Relaxed surfaces of GeInTe (R-3m)

Miller indices refer to the conventional cell with roughly a = 4.2 Å, c = 35.6 Å. A slab's termination, or an adsorbate's site, needn't be the most stable one. Unless it was free, the lattice is the bulk crystal's, which may come from another functional.

A (0001) slab (2 Ge, 2 In and 2 Te atoms), relaxed in r2SCAN+rVV10:
6
Lattice="4.185 0 0 -2.0925 3.6243 0 0 0 23.2375" pbc="T T F"
Te 0 0 7.18
In 2.092 1.208 8.618
Ge 2.092 1.208 11.234
Ge 0 2.416 12.004
In 0 2.416 14.619
Te 0 0 16.057
